Relaxed surfaces of CuBS2 (I-42d)

Miller indices refer to the conventional cell with roughly a = 5.0 Å, c = 9.0 Å. A slab's termination, or an adsorbate's site, needn't be the most stable one. Unless it was free, the lattice is the bulk crystal's, which may come from another functional.

A (102) slab with O added as an adsorbate (10 B, 10 Cu, 1 O and 20 S atoms), relaxed in RPBE with the first 23 atoms held:
41
Lattice="5.0717 0 0 0 13.6514 0 0 0 21.3092" pbc="T T F"
S 3.982 2.077 5.565
S 4.211 5.114 5.866
S 3.425 11.843 5.915
Cu 4.662 0.053 6.231
S 3.793 8.15 6.26
Cu 4.831 10.166 6.377
B 4.752 3.415 6.489
B 4.83 6.659 6.74
Cu 2.753 1.526 7.51
Cu 2.722 4.811 7.63
S 1.399 6.742 7.556
B 2.63 11.771 7.613
B 2.542 8.388 7.742
S 1.555 10.041 7.705
S 1.033 3.218 7.788
S 1.333 13.291 7.763
S 3.856 11.859 9.2
Cu 0.015 6.422 9.316
B 0.115 13.334 9.289
S 4.147 1.351 9.405
S 3.547 8.177 9.405
B 0.115 3.019 9.52
Cu 0.015 9.931 9.493
S 3.875 4.493 9.611
S 1.382 3.061 11.015
S 1.546 6.245 11.022
B 2.514 7.939 11.03
S 0.983 13.156 11.033
B 2.62 4.63 11.142
Cu 2.696 1.126 11.302
S 1.235 9.388 11.337
Cu 2.807 11.768 11.298
B 4.635 13.122 12.379
Cu 4.833 2.92 12.595
S 3.501 8.133 12.676
B 0.294 8.439 12.698
S 3.336 4.522 12.933
S 4.098 11.568 13.094
S 3.966 0.963 13.212
Cu 4.647 6.245 13.234
O 0.815 7.757 13.694

A (102) slab with O added as an adsorbate (10 B, 10 Cu, 1 O and 20 S atoms, net moment 1.9 μB), relaxed in RPBE with the first 23 atoms held:
41
Lattice="5.0717 0 0 0 13.6514 0 0 0 21.3092" pbc="T T F"
S 3.982 2.077 5.565
S 4.211 5.114 5.866
S 3.425 11.843 5.915
Cu 4.662 0.053 6.231
S 3.793 8.15 6.26
Cu 4.831 10.166 6.377
B 4.752 3.415 6.489
B 4.83 6.659 6.74
Cu 2.753 1.526 7.51
Cu 2.722 4.811 7.63
S 1.399 6.742 7.556
B 2.63 11.771 7.613
B 2.542 8.388 7.742
S 1.555 10.041 7.705
S 1.033 3.218 7.788
S 1.333 13.291 7.763
S 3.856 11.859 9.2
Cu 0.015 6.422 9.316
B 0.115 13.334 9.289
S 4.147 1.351 9.405
S 3.547 8.177 9.405
B 0.115 3.019 9.52
Cu 0.015 9.931 9.493
S 3.849 4.496 9.605
S 1.337 3.057 11.034
S 0.976 13.198 11.008
S 1.541 6.313 11.074
B 2.523 7.99 11.08
B 2.608 4.603 11.166
Cu 2.619 11.672 11.236
Cu 2.745 0.983 11.333
S 1.362 9.577 11.276
B 4.79 9.627 12.165
Cu 4.837 6.15 12.404
Cu 4.743 2.773 12.59
S 3.754 8.109 12.585
S 4.204 11.182 12.788
S 3.374 4.575 12.884
S 3.392 1.291 13.6
B 4.721 0.351 14.281
O 0.564 13.423 14.859

A (102) slab with O added as an adsorbate (10 B, 10 Cu, 1 O and 20 S atoms), relaxed in RPBE with the first 23 atoms held:
41
Lattice="5.0717 0 0 0 13.6514 0 0 0 21.3092" pbc="T T F"
S 3.982 2.077 5.565
S 4.211 5.114 5.866
S 3.425 11.843 5.915
Cu 4.662 0.053 6.231
S 3.793 8.15 6.26
Cu 4.831 10.166 6.377
B 4.752 3.415 6.489
B 4.83 6.659 6.74
Cu 2.753 1.526 7.51
Cu 2.722 4.811 7.63
S 1.399 6.742 7.556
B 2.63 11.771 7.613
B 2.542 8.388 7.742
S 1.555 10.041 7.705
S 1.033 3.218 7.788
S 1.333 13.291 7.763
S 3.856 11.859 9.2
Cu 0.015 6.422 9.316
B 0.115 13.334 9.289
S 4.147 1.351 9.405
S 3.547 8.177 9.405
B 0.115 3.019 9.52
Cu 0.015 9.931 9.493
S 3.858 4.499 9.617
S 1.351 3.074 11.027
B 2.57 7.949 11.045
S 1.551 6.308 11.08
S 0.96 13.153 11.084
Cu 2.712 1.183 11.232
B 2.622 4.615 11.192
S 1.433 9.519 11.202
Cu 2.74 11.618 11.28
Cu 4.855 6.154 12.447
B 5.06 9.461 12.373
B 4.631 13.229 12.387
Cu 4.771 2.923 12.55
S 3.765 8.147 12.607
S 3.338 4.587 12.934
S 3.869 0.977 13.214
O 0.065 10.531 13.233
S 3.907 11.766 13.261

A (102) slab (10 B, 10 Cu and 20 S atoms), relaxed in RPBE with the first 23 atoms held:
40
Lattice="5.0717 0 0 0 13.6514 0 0 0 21.3092" pbc="T T F"
S 3.982 2.077 5.565
S 4.211 5.114 5.866
S 3.425 11.843 5.915
Cu 4.662 0.053 6.231
S 3.793 8.15 6.26
Cu 4.831 10.166 6.377
B 4.752 3.415 6.489
B 4.83 6.659 6.74
Cu 2.753 1.526 7.51
Cu 2.722 4.811 7.63
S 1.399 6.742 7.556
B 2.63 11.771 7.613
B 2.542 8.388 7.742
S 1.555 10.041 7.705
S 1.033 3.218 7.788
S 1.333 13.291 7.763
S 3.856 11.859 9.2
Cu 0.015 6.422 9.316
B 0.115 13.334 9.289
S 4.147 1.351 9.405
S 3.547 8.177 9.405
B 0.115 3.019 9.52
Cu 0.015 9.931 9.493
S 3.855 4.494 9.61
S 1.333 3.062 11.047
S 1.034 13.135 11.021
S 1.555 6.311 11.104
B 2.541 7.965 11.067
B 2.63 4.583 11.198
Cu 2.721 11.539 11.179
Cu 2.751 1.175 11.299
S 1.398 9.609 11.254
B 4.829 9.692 12.073
B 4.753 12.936 12.321
Cu 4.833 6.188 12.433
Cu 4.663 2.648 12.582
S 3.791 8.202 12.551
S 3.427 4.511 12.895
S 4.21 11.239 12.944
S 3.979 0.623 13.24
